Relaxed structures from a DFT study of Ti at the coincidence interface of Mo(110) with O-terminated α-quartz SiO2(0001)

They can include metastable forms and reference structures, such as a clean host or a free molecule. Learned potentials proposed many of the starting structures, and made any amorphous part.

A slab (Mo101O72Si30, net moment 5.4 μB), relaxed in r2SCAN with the first 35 atoms held:
203
Lattice="-5.4572 7.7176 0 -11.8239 -5.1451 0 0 0 35.64" pbc="T T F"
Si -12.531 -2.792 15.338
Si -7.523 -2.19 15.453
Si -14.877 1.474 15.468
Si -10.098 1.715 15.466
Si -5.642 1.717 15.479
Si -8.305 5.784 15.452
O -11.284 -2.181 16.149
O -13.486 1.748 16.289
O -7.02 1.66 16.337
O -9.639 5.588 16.342
O -8.462 -3.113 16.423
O -1.855 1.932 16.425
O -6.837 -1.115 16.478
O -10.925 0.724 16.47
O -9.459 2.805 16.505
O -16.039 1.476 16.639
O -4.506 1.902 16.625
O -7.241 6.363 16.605
Mo -7.851 2.904 17.947
Mo -13.236 3.101 17.922
Mo -7.103 0.399 17.982
Mo -1.542 0.508 18.017
Mo -12.432 0.595 17.952
Mo -11.426 -2.147 18.101
Mo -5.852 -2.061 18.081
Mo -5.995 5.548 18.121
Mo -8.857 -2.112 18.238
Mo -9.684 0.322 18.194
Mo -16.141 3.01 18.227
Mo -5.123 3.145 18.238
Mo -2.332 3.076 18.17
Mo -10.656 3.222 18.189
Mo -8.697 5.745 18.187
Mo -15.092 0.411 18.263
Mo -4.177 0.569 18.258
O -14.19 -1.027 6.526
O -6.946 4.467 6.568
O -9.236 -0.711 6.671
O -11.604 3.463 6.67
O -11.957 -4.445 7.05
O -3.497 1.184 7.109
O -4.472 -1.457 7.281
O -7.87 1.325 7.363
O -9.931 -3.209 7.713
O -8.298 2.641 7.776
O -5.754 -1.852 7.854
Si -14.192 -1.602 8.032
Si -8.9 0.156 7.999
Si -6.999 3.681 7.976
Si -3.909 -0.101 8.094
Si -11.582 4.252 8.085
Si -10.875 -4.403 8.246
O -3.161 2.074 8.248
O -5.663 2.892 8.399
O -15.554 1.925 8.566
O -12.761 -1.902 8.723
O -10.138 0.859 8.756
O -7.537 -3.242 8.866
O -2.596 -0.603 8.895
O -14.863 -0.526 9.049
O -8.133 -0.679 9.139
O -10.694 3.384 9.121
O -5.016 0.403 9.154
O -7.383 4.588 9.256
Si -5.45 1.875 9.636
O -11.625 -4.072 9.68
Si -15.321 0.859 9.738
Si -7.869 -2.056 9.907
Si -10.462 1.971 9.864
Si -8.025 5.886 9.936
Si -12.47 -2.757 10.053
O -6.896 1.707 10.321
O -9.513 5.491 10.403
O -4.837 5.629 10.573
O -11.765 1.49 10.679
O -9.135 -2.411 10.838
O -4.525 2.46 10.826
O -6.629 -1.888 10.928
O -14.322 1.512 10.851
O -1.961 1.938 10.888
O -9.327 2.136 11.007
O -11.671 -1.778 11.07
O -7.227 6.346 11.267
Si -5.166 -2.047 11.535
Si -7.844 1.926 11.57
Si -12.973 1.639 11.712
Si -10.288 -1.942 11.85
Si -3.226 2.402 11.752
Si -5.72 6.156 11.798
O -4.837 -0.704 12.357
O -16.92 2.37 12.382
O -3.028 3.869 12.41
O -7.692 0.628 12.54
O -7.452 3.212 12.476
O -9.998 -0.534 12.604
O -12.802 3.039 12.556
O -10.566 4.412 12.566
O -12.981 0.497 12.869
O -10.395 -3.044 13.019
O -3.419 1.392 13.009
O -5.773 5.141 13.069
Si -13.924 -0.613 13.539
Si -8.726 -0.131 13.502
Si -11.594 3.587 13.492
Si -10.926 -4.436 13.569
Si -4.134 0.067 13.55
Si -6.656 3.941 13.657
O -13.027 -1.74 14.248
O -8.186 -1.48 14.188
O -10.904 2.325 14.23
O -3.019 -0.819 14.317
O -15.157 2.613 14.389
O -5.656 2.965 14.47
O -12.127 -4.183 14.626
O -5.299 0.397 14.641
O -14.83 0.044 14.729
O -8.979 0.822 14.771
O -11.947 4.514 14.769
O -7.721 4.453 14.784
Mo -11.515 1.796 20.226
Mo -8.726 1.765 20.245
Mo -12.398 -3.367 20.341
Mo -9.656 -3.391 20.313
Mo -13.25 -0.812 20.318
Mo -10.595 -0.781 20.331
Mo -7.818 -0.83 20.333
Mo -5.131 -0.786 20.291
Mo -14.177 1.759 20.282
Mo -6.05 1.795 20.289
Mo -3.265 1.77 20.311
Mo -9.641 4.336 20.303
Mo -12.406 4.379 20.337
Mo -6.947 4.356 20.296
Mo -4.183 4.353 20.349
Mo -5.144 6.934 20.295
Mo -2.355 -0.797 20.371
Mo -8.76 -2.07 22.546
Mo -6.011 -2.094 22.535
Mo -15.112 0.493 22.544
Mo -12.376 0.493 22.548
Mo -9.671 0.498 22.515
Mo -6.934 0.483 22.537
Mo -5.111 3.047 22.549
Mo -13.287 3.06 22.535
Mo -10.553 3.055 22.524
Mo -7.842 3.055 22.535
Mo -8.756 5.638 22.541
Mo -11.47 -2.101 22.568
Mo -4.206 0.488 22.555
Mo -1.474 0.487 22.556
Mo -16.018 3.053 22.554
Mo -2.374 3.068 22.562
Mo -6.017 5.62 22.565
Mo -12.382 -3.369 24.795
Mo -9.651 -3.38 24.785
Mo -13.297 -0.801 24.773
Mo -10.564 -0.802 24.788
Mo -7.84 -0.796 24.757
Mo -5.106 -0.798 24.77
Mo -2.378 -0.791 24.793
Mo -14.205 1.772 24.778
Mo -11.474 1.769 24.76
Mo -8.748 1.774 24.758
Mo -6.02 1.779 24.761
Mo -3.289 1.774 24.785
Mo -12.387 4.343 24.751
Mo -9.657 4.345 24.762
Mo -4.194 4.344 24.788
Mo -6.932 4.353 24.761
Mo -5.104 6.923 24.781
Mo -11.485 -2.086 27.034
Mo -8.74 -2.1 27.014
Mo -6.022 -2.081 27
Mo -15.112 0.486 26.991
Mo -12.391 0.491 27.007
Mo -9.667 0.477 27.02
Mo -6.926 0.487 27.004
Mo -4.207 0.503 27.016
Mo -1.46 0.49 27.04
Mo -7.835 3.049 27.009
Mo -2.358 3.046 27.044
Mo -16.042 3.074 27.041
Mo -13.287 3.05 27
Mo -10.57 3.073 27.007
Mo -5.115 3.072 26.998
Mo -8.736 5.642 27.024
Mo -6.011 5.631 27.011
Mo -9.583 -3.34 29.094
Mo -10.545 -0.769 29.086
Mo -7.797 -0.765 29.13
Mo -5.153 -0.833 29.133
Mo -2.402 -0.822 29.086
Mo -13.318 -0.7 29.107
Mo -3.363 1.75 29.099
Mo -14.167 1.759 29.134
Mo -11.471 1.818 29.134
Mo -8.749 1.771 29.134
Mo -6.005 1.771 29.139
Mo -12.399 4.349 29.139
Mo -6.93 4.301 29.138
Mo -9.655 4.351 29.133
Mo -4.233 4.364 29.136
Mo -5.083 6.822 29.106
